Relaxed structures from a DFT study of the ligand transfer F* + Si(CH3)4 → CH3* + SiF(CH3)3, which hands CH3 to the added Al atom (originally bonded to 5 F) on α-AlF3(01-12) with one added AlF3 unit

They can include metastable forms and reference structures, such as a clean host or a free molecule. Learned potentials proposed many of the starting structures, and made any amorphous part.

A slab (Al49C4F147H12Si), relaxed in r2SCAN+rVV10 with the first 56 atoms held:
213
Lattice="13.872 0 0 0.5614 13.8607 0 0 0 30" pbc="T T F"
F 6.68 0.451 6
F 13.616 0.451 6.001
F 3.353 3.916 6
F 10.285 3.914 6.001
F 6.958 7.379 6.001
F 13.898 7.383 6
F 3.633 10.847 6
F 10.57 10.849 6
F 1.965 0.369 7.363
F 8.901 0.369 7.363
F 3.991 1.794 7.396
F 10.927 1.794 7.397
F 5.574 3.834 7.363
F 12.509 3.834 7.362
F 0.663 5.26 7.395
F 7.6 5.259 7.396
F 2.246 7.3 7.363
F 9.181 7.299 7.362
F 4.272 8.725 7.396
F 11.207 8.725 7.395
F 5.854 10.765 7.363
F 12.791 10.765 7.363
F 0.944 12.19 7.396
F 7.88 12.19 7.396
Al 0.153 0.141 7.579
Al 7.089 0.141 7.579
Al 3.762 3.606 7.579
Al 10.697 3.606 7.58
Al 0.434 7.072 7.579
Al 7.37 7.071 7.579
Al 4.042 10.536 7.579
Al 10.978 10.537 7.579
Al 3.605 0.18 7.966
Al 10.541 0.18 7.967
Al 0.277 3.646 7.966
Al 7.214 3.645 7.967
Al 3.886 7.111 7.966
Al 10.822 7.111 7.965
Al 0.559 10.576 7.966
Al 7.494 10.576 7.966
F 6.93 1.913 8.076
F 13.866 1.913 8.076
F 2.002 3.298 8.083
F 8.938 3.297 8.086
F 3.603 5.378 8.076
F 10.539 5.378 8.075
F 5.611 6.763 8.085
F 12.546 6.763 8.082
F 7.211 8.843 8.075
F 14.147 8.843 8.077
F 2.283 10.227 8.084
F 9.219 10.228 8.083
F 3.883 12.308 8.076
F 10.819 12.308 8.077
F 5.891 13.693 8.084
F 12.827 13.693 8.084
F 11.037 3.354 9.428
F 0.811 6.844 9.405
F 7.744 6.8 9.425
F 11.352 10.275 9.424
F 8.046 13.733 9.421
F 4.093 3.341 9.451
F 4.394 10.268 9.458
F 1.08 13.785 9.46
F 3.288 0.607 9.604
F 10.248 0.608 9.623
F 13.878 4.016 9.61
F 6.951 4.064 9.625
F 3.56 7.527 9.611
F 10.496 7.54 9.611
F 7.184 10.998 9.615
F 14.14 10.957 9.627
F 5.476 0.586 10.833
F 12.404 0.622 10.936
F 7.651 2.01 10.906
F 4.263 5.456 10.867
F 11.198 5.495 10.895
F 5.724 7.508 10.866
F 12.652 7.592 10.887
F 7.883 8.936 10.888
F 9.344 11.006 10.879
F 4.562 12.375 10.881
F 11.501 12.421 10.888
F 9.073 4.093 10.984
F 0.947 8.936 10.964
F 2.412 10.971 10.976
Al 7.221 0.272 11.137
F 0.682 2.025 11.093
F 2.12 4.053 11.07
Al 0.532 7.216 11.126
Al 7.469 7.198 11.141
Al 11.093 10.684 11.14
Al 0.28 0.255 11.221
Al 3.903 3.718 11.203
Al 10.811 3.747 11.158
Al 4.165 10.645 11.22
Al 3.758 0.25 11.301
Al 0.369 3.778 11.346
Al 4.006 7.179 11.335
Al 10.938 7.231 11.343
Al 7.633 10.669 11.346
Al 10.688 0.291 11.366
Al 7.357 3.735 11.383
F 13.937 5.543 11.431
Al 0.686 10.667 11.384
F 12.506 3.376 11.516
F 3.512 2.003 11.629
F 10.401 2.051 11.634
F 5.634 3.352 11.558
F 7.081 5.499 11.629
F 2.245 6.851 11.591
F 9.186 6.887 11.613
F 3.77 8.932 11.63
F 10.672 8.991 11.614
F 5.899 10.321 11.618
F 12.795 10.336 11.614
F 7.386 12.434 11.62
F 14.29 12.406 11.579
F 2.58 13.773 11.591
F 9.494 13.804 11.62
F 6.888 0.741 12.881
F 3.832 4.178 12.934
F 10.686 4.213 12.945
F 14.093 7.49 12.923
F 7.138 7.654 12.884
F 10.803 11.163 12.885
F 13.875 0.498 12.973
F 4.399 6.878 13.045
F 3.935 11.051 12.983
F 4.801 13.775 12.98
F 11.071 0.018 13.088
F 7.693 3.486 13.13
F 0.382 3.932 13.109
F 11.313 6.964 13.062
F 0.989 10.416 13.121
F 8.051 10.39 13.067
F 2.187 0.668 14.231
F 4.335 2.044 14.3
F 2.333 7.485 14.349
F 9.058 0.653 14.4
F 11.233 2.178 14.403
F 9.275 7.602 14.38
F 4.535 8.979 14.383
F 11.461 9.099 14.379
F 6.039 11.021 14.402
F 8.163 12.542 14.409
Al 7.322 0.415 14.522
F 2.217 3.41 14.483
F 7.852 5.605 14.496
Al 7.536 7.338 14.534
Al 11.189 10.839 14.538
Al 10.915 3.894 14.633
F 5.724 4.061 14.641
Al 0.604 7.316 14.599
F 12.928 11.046 14.558
F 1.263 12.514 14.6
Al 3.91 0.342 14.701
Al 0.436 0.398 14.723
F 13.911 2.135 14.68
Al 3.974 3.776 14.688
Al 4.299 10.729 14.739
Al 4.105 7.252 14.845
Al 10.838 0.421 14.912
Al 0.528 3.804 14.897
Al 11.023 7.374 14.879
Al 7.778 10.786 14.879
Al 7.481 3.848 15.004
F 0.872 5.587 15.024
F 2.586 10.402 15.035
Al 0.831 10.777 14.98
F 5.674 0.067 15.116
F 9.289 3.529 15.127
F 12.619 4.139 15.137
F 3.736 5.489 15.085
F 10.684 5.581 15.103
F 5.912 6.983 15.113
F 12.809 7.028 15.091
F 7.42 8.987 15.149
F 9.566 10.48 15.104
F 4.096 12.501 15.059
F 11.032 12.483 15.144
F 12.602 0.087 15.164
F 7.187 2.03 15.191
F 0.493 8.95 15.17
F 1.072 0.823 16.401
F 3.505 0.84 16.372
F 3.592 3.26 16.405
F 3.763 7.645 16.445
F 10.496 0.883 16.478
F 10.739 7.806 16.464
F 7.535 11.223 16.483
F 1.041 3.373 16.576
F 7.321 4.238 16.613
H 4.335 9.533 16.601
F 0.611 11.069 16.607
H 5.529 10.993 16.67
Al 2.301 2.072 16.967
C 4.607 10.514 17.003
H 3.762 11.182 17.158
H 6.079 7.773 17.866
H 7.344 9.028 17.919
C 6.487 8.605 18.446
F 2.345 2.021 18.596
Si 5.178 9.901 18.738
H 3.295 8.338 19.006
H 6.722 11.79 19.103
H 6.848 8.197 19.393
C 3.678 9.187 19.575
C 5.861 11.381 19.637
H 2.878 9.925 19.665
H 5.113 12.171 19.735
H 3.923 8.837 20.58
H 6.188 11.111 20.643

A slab (Al49C4F147H12Si), relaxed in r2SCAN+rVV10 with the first 56 atoms held:
213
Lattice="13.872 0 0 0.5614 13.8607 0 0 0 30" pbc="T T F"
F 6.68 0.451 6
F 13.616 0.451 6.001
F 3.353 3.916 6
F 10.285 3.914 6.001
F 6.958 7.379 6.001
F 13.898 7.383 6
F 3.633 10.847 6
F 10.57 10.849 6
F 1.965 0.369 7.363
F 8.901 0.369 7.363
F 3.991 1.794 7.396
F 10.927 1.794 7.397
F 5.574 3.834 7.363
F 12.509 3.834 7.362
F 0.663 5.26 7.395
F 7.6 5.259 7.396
F 2.246 7.3 7.363
F 9.181 7.299 7.362
F 4.272 8.725 7.396
F 11.207 8.725 7.395
F 5.854 10.765 7.363
F 12.791 10.765 7.363
F 0.944 12.19 7.396
F 7.88 12.19 7.396
Al 0.153 0.141 7.579
Al 7.089 0.141 7.579
Al 3.762 3.606 7.579
Al 10.697 3.606 7.58
Al 0.434 7.072 7.579
Al 7.37 7.071 7.579
Al 4.042 10.536 7.579
Al 10.978 10.537 7.579
Al 3.605 0.18 7.966
Al 10.541 0.18 7.967
Al 0.277 3.646 7.966
Al 7.214 3.645 7.967
Al 3.886 7.111 7.966
Al 10.822 7.111 7.965
Al 0.559 10.576 7.966
Al 7.494 10.576 7.966
F 6.93 1.913 8.076
F 13.866 1.913 8.076
F 2.002 3.298 8.083
F 8.938 3.297 8.086
F 3.603 5.378 8.076
F 10.539 5.378 8.075
F 5.611 6.763 8.085
F 12.546 6.763 8.082
F 7.211 8.843 8.075
F 14.147 8.843 8.077
F 2.283 10.227 8.084
F 9.219 10.228 8.083
F 3.883 12.308 8.076
F 10.819 12.308 8.077
F 5.891 13.693 8.084
F 12.827 13.693 8.084
F 4.104 3.345 9.444
F 0.812 6.841 9.407
F 7.741 6.809 9.427
F 4.416 10.253 9.419
F 11.35 10.273 9.428
F 8.041 13.735 9.424
F 11.023 3.37 9.465
F 1.082 13.767 9.453
F 3.291 0.62 9.603
F 10.251 0.597 9.627
F 13.858 4.041 9.596
F 6.972 4.071 9.625
F 3.561 7.531 9.613
F 10.499 7.52 9.617
F 7.178 10.995 9.618
F 14.117 10.956 9.624
F 5.474 0.593 10.849
F 4.563 12.389 10.834
F 12.408 0.604 10.937
F 7.649 2.01 10.91
F 4.268 5.47 10.885
F 5.719 7.527 10.869
F 12.651 7.581 10.885
F 7.865 8.946 10.9
F 2.403 10.97 10.888
F 9.336 11 10.891
F 11.5 12.408 10.897
F 0.698 2.012 11.027
F 2.138 4.06 10.993
F 11.199 5.485 10.952
F 0.945 8.935 10.958
Al 7.224 0.276 11.143
F 9.079 4.085 11.056
Al 0.529 7.211 11.128
Al 7.466 7.202 11.145
Al 4.153 10.658 11.133
Al 11.091 10.675 11.145
Al 0.285 0.254 11.21
Al 3.902 3.725 11.197
Al 10.826 3.736 11.236
Al 3.758 0.26 11.302
Al 0.39 3.768 11.304
Al 4.005 7.193 11.343
Al 10.691 0.279 11.373
Al 7.351 3.739 11.382
F 13.952 5.536 11.45
Al 10.939 7.221 11.355
Al 0.687 10.664 11.376
Al 7.622 10.675 11.357
F 5.623 3.353 11.529
F 12.54 3.362 11.531
F 3.505 2.007 11.638
F 7.07 5.507 11.62
F 2.247 6.863 11.596
F 9.181 6.896 11.62
F 3.764 8.962 11.615
F 10.675 8.985 11.609
F 12.802 10.335 11.631
F 5.867 10.351 11.62
F 7.377 12.439 11.619
F 14.307 12.402 11.588
F 2.585 13.765 11.588
F 9.493 13.796 11.623
F 10.414 2.027 11.652
F 6.89 0.73 12.891
F 3.829 4.173 12.943
F 14.089 7.512 12.918
F 7.135 7.66 12.887
F 3.841 11.135 12.878
F 10.783 11.135 12.889
F 13.889 0.519 12.963
F 0.563 3.857 13.035
F 10.747 4.133 13.023
F 4.785 13.756 12.994
F 7.589 3.485 13.126
F 4.398 6.933 13.058
F 11.317 6.993 13.076
F 1.071 10.422 13.113
F 7.992 10.402 13.087
F 11.631 13.852 13.097
F 2.195 0.647 14.24
F 4.356 2.046 14.319
F 2.342 7.536 14.329
F 9.053 0.625 14.425
F 9.268 7.617 14.41
F 4.506 9.053 14.405
F 11.458 9.086 14.449
F 8.132 12.531 14.429
Al 7.314 0.407 14.536
F 11.248 2.121 14.477
F 2.254 3.346 14.523
F 7.82 5.616 14.498
Al 7.528 7.346 14.539
Al 4.235 10.786 14.524
Al 11.184 10.819 14.54
F 5.973 11.023 14.45
F 12.934 11.032 14.465
Al 0.618 7.33 14.588
F 1.275 12.519 14.579
Al 3.913 0.348 14.726
Al 0.432 0.41 14.717
F 13.899 2.149 14.675
Al 3.983 3.788 14.708
F 5.716 4.086 14.724
Al 0.563 3.819 14.823
Al 10.944 3.849 14.797
Al 10.838 0.387 14.925
F 12.708 4.256 14.852
F 0.941 5.599 14.946
Al 4.092 7.287 14.877
Al 11.024 7.347 14.896
Al 7.749 10.783 14.926
F 9.235 3.486 14.957
Al 7.481 3.845 14.99
Al 0.823 10.793 14.972
F 5.66 0.058 15.129
F 3.718 5.51 15.077
F 10.649 5.586 15.062
F 5.893 7.015 15.114
F 12.836 7.029 15.108
F 2.634 10.47 15.149
F 9.547 10.484 15.106
F 4.116 12.47 15.121
F 12.613 0.069 15.173
F 7.163 2.018 15.2
F 0.516 8.974 15.154
F 7.401 8.992 15.156
F 11.051 12.45 15.151
F 1.055 0.855 16.395
F 3.483 0.868 16.382
F 3.597 3.291 16.439
F 3.742 7.713 16.45
F 10.471 0.752 16.518
F 1.008 3.42 16.542
F 10.761 7.712 16.504
F 7.465 11.212 16.509
F 7.443 4.202 16.62
F 0.514 11.108 16.576
H 12.032 2.967 16.735
Al 2.277 2.118 16.954
H 10.23 3.057 16.977
H 11.226 4.61 16.993
C 11.195 3.531 17.148
F 2.253 2.087 18.585
H 12.751 1.258 18.907
Si 11.459 3.364 19.047
H 13.818 4.14 18.987
H 11.027 0.928 19.07
H 12.705 5.505 19.195
C 11.834 1.58 19.408
H 9.035 3.328 19.549
C 12.899 4.467 19.478
H 9.657 4.977 19.578
C 9.884 3.944 19.851
H 11.977 1.426 20.48
H 13.088 4.451 20.554
H 9.962 3.898 20.94

A slab (Al49C4F147H12Si), relaxed in r2SCAN+rVV10 with the first 56 atoms held:
213
Lattice="13.872 0 0 0.5614 13.8607 0 0 0 30" pbc="T T F"
F 6.68 0.451 6
F 13.616 0.451 6.001
F 3.353 3.916 6
F 10.285 3.914 6.001
F 6.958 7.379 6.001
F 13.898 7.383 6
F 3.633 10.847 6
F 10.57 10.849 6
F 1.965 0.369 7.363
F 8.901 0.369 7.363
F 3.991 1.794 7.396
F 10.927 1.794 7.397
F 5.574 3.834 7.363
F 12.509 3.834 7.362
F 0.663 5.26 7.395
F 7.6 5.259 7.396
F 2.246 7.3 7.363
F 9.181 7.299 7.362
F 4.272 8.725 7.396
F 11.207 8.725 7.395
F 5.854 10.765 7.363
F 12.791 10.765 7.363
F 0.944 12.19 7.396
F 7.88 12.19 7.396
Al 0.153 0.141 7.579
Al 7.089 0.141 7.579
Al 3.762 3.606 7.579
Al 10.697 3.606 7.58
Al 0.434 7.072 7.579
Al 7.37 7.071 7.579
Al 4.042 10.536 7.579
Al 10.978 10.537 7.579
Al 3.605 0.18 7.966
Al 10.541 0.18 7.967
Al 0.277 3.646 7.966
Al 7.214 3.645 7.967
Al 3.886 7.111 7.966
Al 10.822 7.111 7.965
Al 0.559 10.576 7.966
Al 7.494 10.576 7.966
F 6.93 1.913 8.076
F 13.866 1.913 8.076
F 2.002 3.298 8.083
F 8.938 3.297 8.086
F 3.603 5.378 8.076
F 10.539 5.378 8.075
F 5.611 6.763 8.085
F 12.546 6.763 8.082
F 7.211 8.843 8.075
F 14.147 8.843 8.077
F 2.283 10.227 8.084
F 9.219 10.228 8.083
F 3.883 12.308 8.076
F 10.819 12.308 8.077
F 5.891 13.693 8.084
F 12.827 13.693 8.084
F 4.106 3.345 9.444
F 0.812 6.842 9.407
F 7.741 6.809 9.427
F 4.416 10.253 9.42
F 11.35 10.273 9.428
F 8.041 13.735 9.424
F 11.024 3.369 9.465
F 1.082 13.768 9.453
F 3.29 0.62 9.602
F 10.25 0.598 9.626
F 13.854 4.04 9.596
F 6.969 4.07 9.625
F 3.56 7.531 9.613
F 10.499 7.521 9.617
F 7.178 10.995 9.618
F 14.117 10.956 9.624
F 5.474 0.593 10.849
F 4.562 12.389 10.834
F 12.407 0.605 10.936
F 7.648 2.01 10.91
F 4.268 5.47 10.885
F 5.719 7.527 10.868
F 12.651 7.582 10.885
F 7.866 8.946 10.9
F 2.403 10.971 10.89
F 9.335 11 10.891
F 11.5 12.409 10.896
F 0.696 2.013 11.026
F 2.137 4.06 10.986
F 11.199 5.486 10.951
F 0.945 8.936 10.959
Al 7.223 0.276 11.142
F 9.079 4.085 11.05
Al 0.529 7.211 11.128
Al 7.466 7.202 11.144
Al 4.153 10.658 11.134
Al 11.091 10.676 11.145
Al 0.285 0.255 11.209
Al 3.901 3.726 11.197
Al 10.825 3.737 11.235
Al 3.758 0.26 11.302
Al 0.39 3.769 11.303
Al 4.005 7.193 11.342
Al 10.69 0.28 11.372
Al 7.352 3.74 11.382
F 13.952 5.537 11.449
Al 10.939 7.222 11.355
Al 0.687 10.665 11.376
Al 7.622 10.676 11.357
F 5.623 3.356 11.535
F 12.539 3.365 11.538
F 3.504 2.008 11.637
F 7.071 5.508 11.621
F 2.247 6.864 11.596
F 9.181 6.896 11.619
F 3.764 8.962 11.614
F 10.675 8.986 11.61
F 12.802 10.336 11.631
F 5.867 10.351 11.62
F 7.376 12.439 11.619
F 14.307 12.402 11.588
F 2.584 13.767 11.588
F 9.493 13.797 11.622
F 10.413 2.028 11.652
F 6.889 0.73 12.891
F 3.819 4.173 12.941
F 14.089 7.512 12.918
F 7.133 7.661 12.885
F 3.844 11.136 12.879
F 10.783 11.138 12.887
F 13.888 0.519 12.962
F 0.572 3.858 13.033
F 10.735 4.137 13.024
F 4.784 13.756 12.993
F 7.6 3.483 13.125
F 4.398 6.933 13.058
F 11.319 6.989 13.075
F 1.071 10.425 13.114
F 7.991 10.404 13.088
F 11.63 13.854 13.096
F 2.193 0.647 14.238
F 4.355 2.047 14.316
F 2.342 7.536 14.329
F 9.052 0.627 14.422
F 9.268 7.615 14.402
F 4.506 9.053 14.405
F 11.461 9.087 14.436
F 8.131 12.532 14.434
Al 7.313 0.409 14.536
F 11.244 2.124 14.476
F 2.253 3.342 14.529
F 7.822 5.616 14.494
Al 7.528 7.346 14.537
Al 4.236 10.787 14.525
Al 11.185 10.82 14.537
F 5.974 11.023 14.457
F 12.935 11.035 14.466
Al 0.617 7.332 14.589
F 1.273 12.522 14.582
Al 3.912 0.349 14.725
Al 0.431 0.413 14.717
F 13.896 2.151 14.673
Al 3.982 3.788 14.706
F 5.716 4.086 14.706
Al 0.563 3.821 14.82
Al 10.943 3.853 14.796
F 12.707 4.26 14.838
Al 10.836 0.388 14.923
F 0.94 5.6 14.946
Al 4.092 7.287 14.877
Al 11.024 7.351 14.893
Al 7.752 10.782 14.928
F 9.235 3.493 14.976
Al 7.479 3.847 14.988
Al 0.823 10.796 14.972
F 5.659 0.06 15.128
F 3.719 5.51 15.076
F 10.652 5.59 15.071
F 5.894 7.015 15.112
F 12.836 7.032 15.11
F 2.634 10.471 15.149
F 9.549 10.481 15.103
F 4.115 12.471 15.12
F 11.049 12.451 15.148
F 12.611 0.072 15.173
F 7.163 2.02 15.198
F 0.516 8.975 15.153
F 7.403 8.99 15.155
F 1.054 0.86 16.393
F 3.482 0.871 16.379
F 3.6 3.294 16.438
F 3.742 7.713 16.449
F 10.467 0.75 16.517
F 1.004 3.423 16.541
F 10.752 7.735 16.495
F 7.473 11.204 16.514
F 7.421 4.212 16.616
F 0.512 11.106 16.576
H 12.048 2.996 16.69
Al 2.277 2.123 16.951
H 10.258 3.036 17.008
H 11.214 4.61 17.025
C 11.218 3.527 17.156
F 2.25 2.09 18.582
H 13.137 1.384 18.766
H 11.465 0.828 18.879
H 13.84 4.34 18.898
Si 11.591 3.296 19.031
C 12.182 1.55 19.272
H 12.603 5.553 19.275
C 12.924 4.526 19.465
H 9.229 2.933 19.669
H 9.63 4.65 19.71
C 10.006 3.65 19.94
H 12.339 1.338 20.333
H 13.184 4.452 20.523
H 10.155 3.59 21.02

A slab (Al49CF146H3), relaxed in r2SCAN+rVV10 with the first 56 atoms held:
199
Lattice="13.872 0 0 0.5614 13.8607 0 0 0 30" pbc="T T F"
F 6.68 0.451 6
F 13.616 0.451 6.001
F 3.353 3.916 6
F 10.285 3.914 6.001
F 6.958 7.379 6.001
F 13.898 7.383 6
F 3.633 10.847 6
F 10.57 10.849 6
F 1.965 0.369 7.363
F 8.901 0.369 7.363
F 3.991 1.794 7.396
F 10.927 1.794 7.397
F 5.574 3.834 7.363
F 12.509 3.834 7.362
F 0.663 5.26 7.395
F 7.6 5.259 7.396
F 2.246 7.3 7.363
F 9.181 7.299 7.362
F 4.272 8.725 7.396
F 11.207 8.725 7.395
F 5.854 10.765 7.363
F 12.791 10.765 7.363
F 0.944 12.19 7.396
F 7.88 12.19 7.396
Al 0.153 0.141 7.579
Al 7.089 0.141 7.579
Al 3.762 3.606 7.579
Al 10.697 3.606 7.58
Al 0.434 7.072 7.579
Al 7.37 7.071 7.579
Al 4.042 10.536 7.579
Al 10.978 10.537 7.579
Al 3.605 0.18 7.966
Al 10.541 0.18 7.967
Al 0.277 3.646 7.966
Al 7.214 3.645 7.967
Al 3.886 7.111 7.966
Al 10.822 7.111 7.965
Al 0.559 10.576 7.966
Al 7.494 10.576 7.966
F 6.93 1.913 8.076
F 13.866 1.913 8.076
F 2.002 3.298 8.083
F 8.938 3.297 8.086
F 3.603 5.378 8.076
F 10.539 5.378 8.075
F 5.611 6.763 8.085
F 12.546 6.763 8.082
F 7.211 8.843 8.075
F 14.147 8.843 8.077
F 2.283 10.227 8.084
F 9.219 10.228 8.083
F 3.883 12.308 8.076
F 10.819 12.308 8.077
F 5.891 13.693 8.084
F 12.827 13.693 8.084
F 4.143 3.338 9.421
F 11.074 3.343 9.425
F 0.811 6.801 9.419
F 7.746 6.806 9.425
F 4.423 10.265 9.421
F 11.351 10.271 9.423
F 8.037 13.734 9.419
F 1.079 13.756 9.459
F 3.285 0.617 9.604
F 10.245 0.605 9.62
F 6.898 4.069 9.616
F 13.839 4.053 9.619
F 3.574 7.529 9.616
F 10.506 7.533 9.614
F 7.182 10.999 9.616
F 14.118 10.996 9.614
F 5.466 0.605 10.84
F 12.402 0.602 10.942
F 0.672 2.011 10.939
F 7.604 2.018 10.888
F 2.132 4.061 10.875
F 9.062 4.067 10.876
F 4.275 5.476 10.891
F 11.207 5.484 10.885
F 5.735 7.524 10.882
F 12.669 7.531 10.876
F 0.948 8.939 10.868
F 7.882 8.948 10.889
F 2.414 10.986 10.873
F 9.341 10.995 10.884
F 4.57 12.408 10.87
F 11.491 12.413 10.885
Al 7.212 0.278 11.134
Al 3.879 3.738 11.135
Al 10.816 3.744 11.144
Al 0.55 7.206 11.136
Al 7.488 7.208 11.142
Al 4.161 10.667 11.136
Al 11.098 10.674 11.141
Al 0.282 0.27 11.22
Al 3.753 0.28 11.311
Al 7.352 3.748 11.35
Al 0.697 10.666 11.349
Al 10.683 0.282 11.361
Al 0.414 3.744 11.357
Al 4.02 7.207 11.353
Al 10.958 7.213 11.352
Al 7.63 10.678 11.354
F 3.504 2.038 11.61
F 10.421 2.048 11.615
F 5.598 3.42 11.612
F 12.529 3.429 11.62
F 7.1 5.509 11.618
F 14.032 5.511 11.6
F 2.268 6.883 11.61
F 9.203 6.887 11.614
F 3.776 8.968 11.613
F 10.704 8.975 11.613
F 5.878 10.349 11.609
F 12.812 10.343 11.606
F 7.376 12.443 11.612
F 14.324 12.418 11.622
F 2.585 13.796 11.613
F 9.483 13.82 11.608
F 6.888 0.738 12.879
F 3.571 4.176 12.883
F 10.495 4.214 12.879
F 7.177 7.672 12.881
F 14.114 7.666 12.874
F 3.866 11.126 12.872
F 10.781 11.137 12.875
F 4.229 0.044 13.019
F 0.035 0.679 12.967
F 11.034 0.004 13.078
F 0.818 3.527 13.07
F 7.74 3.476 13.072
F 4.409 6.926 13.071
F 11.344 6.944 13.072
F 1.093 10.351 13.055
F 7.998 10.413 13.081
F 2.197 0.693 14.309
F 1.25 12.49 14.319
F 9.044 0.625 14.436
F 11.187 2.156 14.411
F 5.718 4.104 14.392
F 12.648 4.132 14.42
F 0.936 5.624 14.441
F 7.865 5.611 14.429
F 2.396 7.57 14.411
F 9.326 7.567 14.417
F 4.543 9.065 14.393
F 11.473 9.078 14.417
F 12.939 11.028 14.38
F 8.113 12.543 14.425
Al 7.31 0.418 14.526
Al 3.978 3.906 14.535
Al 10.91 3.888 14.527
Al 0.649 7.359 14.528
Al 7.586 7.35 14.53
Al 4.247 10.795 14.532
Al 11.201 10.818 14.523
F 5.99 11.019 14.475
F 4.282 2.15 14.567
Al 0.437 0.366 14.709
Al 3.893 0.385 14.783
Al 10.833 0.398 14.917
Al 0.538 3.869 14.906
Al 7.485 3.866 14.908
Al 4.155 7.338 14.91
Al 11.093 7.334 14.915
Al 0.834 10.807 14.888
Al 7.768 10.788 14.932
F 4.123 12.493 15.008
F 5.658 0.118 15.133
F 12.593 0.074 15.069
F 0.236 2.106 15.059
F 7.169 2.062 15.124
F 2.36 3.568 15.113
F 9.278 3.566 15.107
F 3.857 5.538 15.143
F 10.774 5.535 15.134
F 5.957 7.028 15.099
F 12.891 7.032 15.099
F 0.525 9 15.132
F 7.462 8.991 15.145
F 2.635 10.479 15.105
F 9.565 10.491 15.088
F 11.064 12.453 15.145
F 0.95 0.074 16.413
F 3.492 0.648 16.501
F 10.523 0.836 16.492
F 0.275 4.267 16.502
F 7.152 4.255 16.49
F 3.865 7.752 16.492
F 10.796 7.755 16.496
F 0.504 11.231 16.462
F 7.5 11.213 16.516
F 3.307 12.144 17.518
Al 2.82 13.723 17.596
H 1.625 1.901 18.948
C 1.995 0.9 19.181
H 2.923 1.014 19.745
H 1.269 0.434 19.85
